Crystal record: ZrAgSi (I4/mmm)

ZrAgSi was built from ZrCuGe (I4/mmm; itself a constructed crystal) by replacing Cu by Ag, then replacing Ge by Si.

How was it computed?
Structure relaxed by r2SCAN in the program VASP. Relaxed separately: PBEsol (VASP) and the machine-learned potential MACE-MPA-0.

Computing times, on virtual CPUs of a shared Intel Xeon server
Method | k-points | One run
r2SCAN (VASP) | 10×10×10 | 4.4 min on 1 CPU
PBEsol (VASP) | 10×10×10 | 1.9 min on 1 CPU
OFR2 (VASP) | 10×10×10 | 2.8 min on 1 CPU
MACE-MPA-0 | n/a | under 1 s on 1 CPU
One run is the wall time to compute the 6-atom cell from scratch, at fixed geometry with those k-points, plus any analysis of its bands, orbitals and charges, which differs between methods.

The density of states is a broadened average over interpolated bands, and can be 20% or more from the value at the Fermi level itself.

Where are the atoms?
The crystal is tetragonal (I4/mmm). Its primitive cell in extended XYZ format, in Å:
6
Lattice="0 -3.8685 0 -3.8685 0 0 1.9343 -1.9343 -7.1208" pbc="T T T"
Ag 0 -1.934 0
Ag -1.934 0 0
Si -1.934 -1.934 -1.931
Si 0 -3.869 -5.19
Zr -1.934 -1.934 -4.637
Zr 0 -3.869 -2.483

What is known of its stability?
At 0 K, MACE-MPA-0 finds no imaginary vibration in a supercell of 24 atoms.

What does the calculation predict?
Property | Method and value
Formation energy (eV/atom) | r2SCAN gives −0.520, PBEsol gives −0.578, MACE-MPA-0 gives −0.486
Volume per atom (Å³) | r2SCAN gives 17.76, PBEsol gives 17.28, MACE-MPA-0 gives 17.89
Bulk modulus (GPa) | MACE-MPA-0 gives 119
Density of states at E_F (states/eV per atom) | r2SCAN gives 0.26, PBEsol gives 0.28

It has no band gap in r2SCAN, and the states at the Fermi level are mainly Zr d.